Relaxed structures from a DFT study of an adlayer of NH3 on Si-terminated ZrSi2(021) (axes c < a < b)

They can include metastable forms and reference structures, such as a clean host or a free molecule. Learned potentials proposed many of the starting structures, and made any amorphous part.

A slab (H12N4Si36Zr18), relaxed in rev-vdW-DF2 with the first 30 atoms held:
70
Lattice="9.9472 0 0 -3.7619 9.2084 0 0 0 25" pbc="T T F"
Si 2.498 0.55 6
Si 4.559 3.619 6
Si 6.621 6.689 6
Si 7.399 1.712 6.352
Si -0.487 4.781 6.352
Si 1.575 7.851 6.352
Zr 9.669 0.187 7.045
Zr 1.783 3.256 7.045
Zr 3.845 6.326 7.045
Zr 4.782 1.242 7.301
Zr 6.844 4.311 7.301
Zr -1.041 7.381 7.301
Si -0.833 2.787 7.994
Si 1.229 5.856 7.994
Si 3.291 8.926 7.994
Si 2.007 0.879 8.345
Si 4.068 3.949 8.345
Si 6.13 7.018 8.345
Si 5.917 2.707 9.291
Si -1.969 5.777 9.291
Si 0.093 8.846 9.291
Si 8.756 0.8 9.642
Si 0.871 3.869 9.642
Si 2.932 6.939 9.642
Zr 3.141 2.345 10.335
Zr 5.202 5.414 10.335
Zr -2.683 8.484 10.335
Zr 6.14 0.33 10.591
Zr 8.202 3.4 10.591
Zr 0.316 6.469 10.591
Si 4.638 8.027 11.245
Si 0.509 1.878 11.279
Si 2.569 4.957 11.271
Si 5.388 3.045 11.668
Si -2.463 6.14 11.675
Si -0.44 9.191 11.701
Si 7.238 1.831 12.571
Si -0.634 4.89 12.601
Si 1.391 7.951 12.589
Si 4.292 6.03 12.927
Si 2.25 2.962 12.996
Si -3.577 9.042 13.033
Zr 6.631 4.456 13.627
Zr 4.567 1.392 13.725
Zr -1.254 7.514 13.793
Zr 3.723 8.638 13.809
Zr -0.389 2.474 13.946
Zr 1.687 5.554 13.974
Si 1.859 0.998 14.38
Si 3.992 4.104 14.374
Si 5.827 7.06 14.515
Si 7.025 1.959 14.885
Si -0.896 5 14.921
Si 1.27 8.115 14.911
N 4.34 1.643 16.253
N -1.659 7.691 16.277
N -0.253 2.176 16.413
N 2.08 5.472 16.412
H 3.363 1.428 16.499
H 4.533 2.619 16.516
H -1.978 8.644 16.499
H -0.419 1.181 16.601
H 2.967 5.961 16.578
H -2.38 7.028 16.586
H 2.199 4.509 16.74
H 4.967 1.021 16.774
H 0.682 2.405 16.762
H -0.789 7.511 16.785
H -0.958 2.724 16.921
H 1.346 5.931 16.964

A slab (H15N5Si36Zr18), relaxed in rev-vdW-DF2 with the first 30 atoms held:
74
Lattice="9.9472 0 0 -3.7619 9.2084 0 0 0 25" pbc="T T F"
Si 2.498 0.55 6
Si 4.559 3.619 6
Si 6.621 6.689 6
Si 7.399 1.712 6.352
Si -0.487 4.781 6.352
Si 1.575 7.851 6.352
Zr 9.669 0.187 7.045
Zr 1.783 3.256 7.045
Zr 3.845 6.326 7.045
Zr 4.782 1.242 7.301
Zr 6.844 4.311 7.301
Zr -1.041 7.381 7.301
Si -0.833 2.787 7.994
Si 1.229 5.856 7.994
Si 3.291 8.926 7.994
Si 2.007 0.879 8.345
Si 4.068 3.949 8.345
Si 6.13 7.018 8.345
Si 5.917 2.707 9.291
Si -1.969 5.777 9.291
Si 0.093 8.846 9.291
Si 8.756 0.8 9.642
Si 0.871 3.869 9.642
Si 2.932 6.939 9.642
Zr 3.141 2.345 10.335
Zr 5.202 5.414 10.335
Zr -2.683 8.484 10.335
Zr 6.14 0.33 10.591
Zr 8.202 3.4 10.591
Zr 0.316 6.469 10.591
Si 0.511 1.892 11.269
Si 2.572 4.954 11.275
Si 4.627 8.02 11.269
Si 3.359 0.001 11.661
Si 5.401 3.053 11.694
Si 7.455 6.098 11.661
Si 7.242 1.817 12.596
Si -0.645 4.877 12.585
Si 1.427 7.961 12.586
Si -3.61 9.107 12.927
Si 2.239 2.931 13.023
Si 4.318 6.027 13.023
Zr -1.257 7.527 13.591
Zr 4.567 1.381 13.749
Zr 6.634 4.458 13.748
Zr 1.665 5.563 13.922
Zr -0.384 2.494 13.953
Zr 3.732 8.621 13.953
Si 1.813 0.876 14.394
Si 3.899 4.062 14.406
Si 6.061 7.198 14.392
Si 7.036 1.955 14.913
Si -0.871 5.095 14.894
Si 1.139 8.086 14.895
N 4.189 1.535 16.258
N 6.347 4.754 16.257
N -0.061 2.334 16.412
N 1.867 5.431 16.414
N 4.012 8.387 16.411
H 3.414 0.92 16.542
H 3.935 2.51 16.476
H 5.345 4.642 16.473
H 6.645 5.696 16.545
H 0.879 2.669 16.645
H 4.099 7.394 16.647
H -0.075 1.349 16.692
H 1.901 4.452 16.713
H 2.757 5.84 16.712
H 4.904 8.809 16.683
H 5.035 1.287 16.781
H 6.878 4.049 16.778
H 1.096 5.912 16.896
H -0.754 2.858 16.961
H 3.252 8.805 16.964

A slab (H15N5Si36Zr18), relaxed in rev-vdW-DF2 with the first 30 atoms held:
74
Lattice="9.9472 0 0 -3.7619 9.2084 0 0 0 25" pbc="T T F"
Si 2.498 0.55 6
Si 4.559 3.619 6
Si 6.621 6.689 6
Si 7.399 1.712 6.352
Si -0.487 4.781 6.352
Si 1.575 7.851 6.352
Zr 9.669 0.187 7.045
Zr 1.783 3.256 7.045
Zr 3.845 6.326 7.045
Zr 4.782 1.242 7.301
Zr 6.844 4.311 7.301
Zr -1.041 7.381 7.301
Si -0.833 2.787 7.994
Si 1.229 5.856 7.994
Si 3.291 8.926 7.994
Si 2.007 0.879 8.345
Si 4.068 3.949 8.345
Si 6.13 7.018 8.345
Si 5.917 2.707 9.291
Si -1.969 5.777 9.291
Si 0.093 8.846 9.291
Si 8.756 0.8 9.642
Si 0.871 3.869 9.642
Si 2.932 6.939 9.642
Zr 3.141 2.345 10.335
Zr 5.202 5.414 10.335
Zr -2.683 8.484 10.335
Zr 6.14 0.33 10.591
Zr 8.202 3.4 10.591
Zr 0.316 6.469 10.591
Si 4.634 8.022 11.23
Si 0.505 1.878 11.26
Si 2.574 4.958 11.261
Si 5.393 3.072 11.7
Si -2.485 6.125 11.707
Si -0.443 9.195 11.702
Si 7.232 1.843 12.578
Si -0.644 4.886 12.596
Si 1.39 7.956 12.578
Si 2.234 2.954 12.963
Si 4.325 6.016 12.983
Si -3.574 9.067 12.98
Zr 4.574 1.385 13.732
Zr 6.646 4.452 13.794
Zr -1.244 7.52 13.796
Zr 3.73 8.631 13.772
Zr -0.379 2.466 13.936
Zr 1.693 5.56 13.935
Si 1.87 0.979 14.351
Si 3.915 4.034 14.354
Si 5.889 7.179 14.473
Si 7.053 1.883 14.898
Si -0.814 4.993 14.917
Si 1.287 8.108 14.897
N 4.319 1.568 16.269
N 6.327 4.682 16.297
N -1.564 7.751 16.311
N -0.17 2.133 16.396
N 2.078 5.511 16.393
H 3.356 1.269 16.483
H 4.378 2.562 16.525
H 5.348 4.432 16.499
H -2.538 7.996 16.529
H -0.346 1.137 16.567
H 6.443 5.664 16.577
H 2.951 6.023 16.559
H 0.783 2.337 16.713
H 2.213 4.552 16.727
H -1.349 6.84 16.736
H -0.94 8.45 16.724
H 4.994 1.021 16.814
H 6.953 4.084 16.846
H -0.843 2.68 16.947
H 1.329 5.964 16.931

A slab (H15N5Si36Zr18), relaxed in rev-vdW-DF2 with the first 30 atoms held:
74
Lattice="9.9472 0 0 -3.7619 9.2084 0 0 0 25" pbc="T T F"
Si 2.498 0.55 6
Si 4.559 3.619 6
Si 6.621 6.689 6
Si 7.399 1.712 6.352
Si -0.487 4.781 6.352
Si 1.575 7.851 6.352
Zr 9.669 0.187 7.045
Zr 1.783 3.256 7.045
Zr 3.845 6.326 7.045
Zr 4.782 1.242 7.301
Zr 6.844 4.311 7.301
Zr -1.041 7.381 7.301
Si -0.833 2.787 7.994
Si 1.229 5.856 7.994
Si 3.291 8.926 7.994
Si 2.007 0.879 8.345
Si 4.068 3.949 8.345
Si 6.13 7.018 8.345
Si 5.917 2.707 9.291
Si -1.969 5.777 9.291
Si 0.093 8.846 9.291
Si 8.756 0.8 9.642
Si 0.871 3.869 9.642
Si 2.932 6.939 9.642
Zr 3.141 2.345 10.335
Zr 5.202 5.414 10.335
Zr -2.683 8.484 10.335
Zr 6.14 0.33 10.591
Zr 8.202 3.4 10.591
Zr 0.316 6.469 10.591
Si 0.513 1.9 11.295
Si 2.564 4.954 11.293
Si 4.641 8.03 11.306
Si 3.378 0.007 11.647
Si -2.451 6.092 11.607
Si 5.404 3.013 11.655
Si 7.259 1.791 12.579
Si -0.633 4.876 12.598
Si 1.443 7.954 12.579
Si 4.213 5.993 12.939
Si -3.582 9.122 12.992
Si 2.275 2.922 13.115
Zr -1.243 7.535 13.52
Zr 6.605 4.449 13.571
Zr 4.571 1.384 13.74
Zr -0.393 2.515 13.948
Zr 3.728 8.617 13.931
Zr 1.642 5.551 13.951
Si 6.05 7.08 14.339
Si 1.817 0.87 14.488
Si 4.013 4.168 14.49
Si 7.014 2.004 14.886
Si -0.99 5.113 14.907
Si 1.1 8.085 14.882
N 4.251 1.613 16.243
H -2.419 6.724 16.33
N 6.699 7.352 16.283
N -0.199 2.381 16.445
N 1.777 5.292 16.417
N 3.844 8.229 16.384
H -2.902 8.33 16.363
H 3.37 1.153 16.518
H 4.189 2.614 16.485
H 3.963 7.221 16.532
H 1.632 4.297 16.61
H 9.277 1.511 16.707
H 5.03 1.2 16.761
H 0.775 2.301 16.76
H 2.707 5.516 16.785
H 2.919 8.485 16.75
H -0.679 3.158 16.918
H 1.055 5.834 16.91
H 4.559 8.732 16.92
H 6.072 7.111 17.061

A slab (H15N5Si36Zr18), relaxed in rev-vdW-DF2 with the first 30 atoms held:
74
Lattice="9.9472 0 0 -3.7619 9.2084 0 0 0 25" pbc="T T F"
Si 2.498 0.55 6
Si 4.559 3.619 6
Si 6.621 6.689 6
Si 7.399 1.712 6.352
Si -0.487 4.781 6.352
Si 1.575 7.851 6.352
Zr 9.669 0.187 7.045
Zr 1.783 3.256 7.045
Zr 3.845 6.326 7.045
Zr 4.782 1.242 7.301
Zr 6.844 4.311 7.301
Zr -1.041 7.381 7.301
Si -0.833 2.787 7.994
Si 1.229 5.856 7.994
Si 3.291 8.926 7.994
Si 2.007 0.879 8.345
Si 4.068 3.949 8.345
Si 6.13 7.018 8.345
Si 5.917 2.707 9.291
Si -1.969 5.777 9.291
Si 0.093 8.846 9.291
Si 8.756 0.8 9.642
Si 0.871 3.869 9.642
Si 2.932 6.939 9.642
Zr 3.141 2.345 10.335
Zr 5.202 5.414 10.335
Zr -2.683 8.484 10.335
Zr 6.14 0.33 10.591
Zr 8.202 3.4 10.591
Zr 0.316 6.469 10.591
Si 0.508 1.901 11.27
Si 2.568 4.957 11.272
Si 4.646 8.022 11.261
Si -2.471 6.081 11.646
Si 3.355 0.012 11.653
Si 5.396 3.06 11.699
Si 7.243 1.835 12.574
Si -0.651 4.877 12.611
Si 1.407 7.956 12.557
Si -3.583 9.141 12.945
Si 2.226 2.914 13.027
Si 4.227 5.972 12.986
Zr -1.239 7.54 13.566
Zr 4.554 1.387 13.736
Zr 6.604 4.466 13.771
Zr 3.707 8.629 13.774
Zr 1.656 5.552 13.918
Zr -0.393 2.506 13.956
Si 6.001 7.189 14.342
Si 1.831 0.89 14.434
Si 3.884 4.035 14.418
Si 7.041 1.871 14.895
Si -0.886 5.151 14.93
Si 1.202 8.101 14.872
H -3.166 8.735 16.136
N 4.248 1.479 16.269
N 6.244 4.669 16.287
N 6.406 7.766 16.28
N -0.153 2.413 16.443
N 1.929 5.511 16.4
H 3.416 0.923 16.515
H 4.067 2.459 16.529
H 6.198 3.683 16.569
H 5.37 5.12 16.581
H 2.758 6.076 16.615
H 0.838 2.391 16.702
H 2.108 4.559 16.733
H -2.766 7.224 16.696
H 5.062 1.125 16.782
H -0.593 1.556 16.796
H 7.059 5.084 16.759
H -0.611 3.221 16.884
H 1.122 5.913 16.896
H 5.599 7.79 16.918

A slab (H18N6Si36Zr18), relaxed in rev-vdW-DF2 with the first 30 atoms held:
78
Lattice="9.9472 0 0 -3.7619 9.2084 0 0 0 25" pbc="T T F"
Si 2.498 0.55 6
Si 4.559 3.619 6
Si 6.621 6.689 6
Si 7.399 1.712 6.352
Si -0.487 4.781 6.352
Si 1.575 7.851 6.352
Zr 9.669 0.187 7.045
Zr 1.783 3.256 7.045
Zr 3.845 6.326 7.045
Zr 4.782 1.242 7.301
Zr 6.844 4.311 7.301
Zr -1.041 7.381 7.301
Si -0.833 2.787 7.994
Si 1.229 5.856 7.994
Si 3.291 8.926 7.994
Si 2.007 0.879 8.345
Si 4.068 3.949 8.345
Si 6.13 7.018 8.345
Si 5.917 2.707 9.291
Si -1.969 5.777 9.291
Si 0.093 8.846 9.291
Si 8.756 0.8 9.642
Si 0.871 3.869 9.642
Si 2.932 6.939 9.642
Zr 3.141 2.345 10.335
Zr 5.202 5.414 10.335
Zr -2.683 8.484 10.335
Zr 6.14 0.33 10.591
Zr 8.202 3.4 10.591
Zr 0.316 6.469 10.591
Si 0.507 1.884 11.257
Si 2.569 4.953 11.257
Si 4.631 8.023 11.257
Si 5.399 3.056 11.694
Si -2.487 6.125 11.694
Si -0.425 9.195 11.694
Si 7.243 1.816 12.581
Si -0.643 4.885 12.581
Si 1.419 7.955 12.581
Si 2.242 2.948 12.981
Si 4.304 6.018 12.981
Si -3.582 9.087 12.981
Zr 4.585 1.379 13.753
Zr 6.647 4.448 13.754
Zr -1.239 7.518 13.753
Zr -0.382 2.484 13.916
Zr 1.679 5.554 13.916
Zr 3.741 8.623 13.916
Si 1.859 0.974 14.366
Si 3.921 4.044 14.366
Si 5.983 7.114 14.367
Si 7.051 1.943 14.895
Si -0.835 5.013 14.895
Si 1.226 8.083 14.895
N 4.292 1.598 16.278
N 6.354 4.666 16.279
N -1.532 7.736 16.279
N -0.076 2.312 16.398
N 1.984 5.382 16.399
N 4.043 8.447 16.4
H 3.295 1.403 16.459
H 5.353 4.484 16.457
H -2.532 7.55 16.457
H 4.463 2.568 16.57
H 6.54 5.63 16.579
H -1.351 8.701 16.576
H 0.122 1.34 16.66
H 0.762 2.843 16.652
H 2.188 4.412 16.661
H 2.817 5.919 16.655
H 4.258 7.478 16.658
H 4.869 8.993 16.661
H 4.875 0.956 16.826
H 6.925 4.011 16.823
H -0.958 7.084 16.823
H -0.873 2.668 16.943
H 1.183 5.733 16.943
H 3.237 8.787 16.942
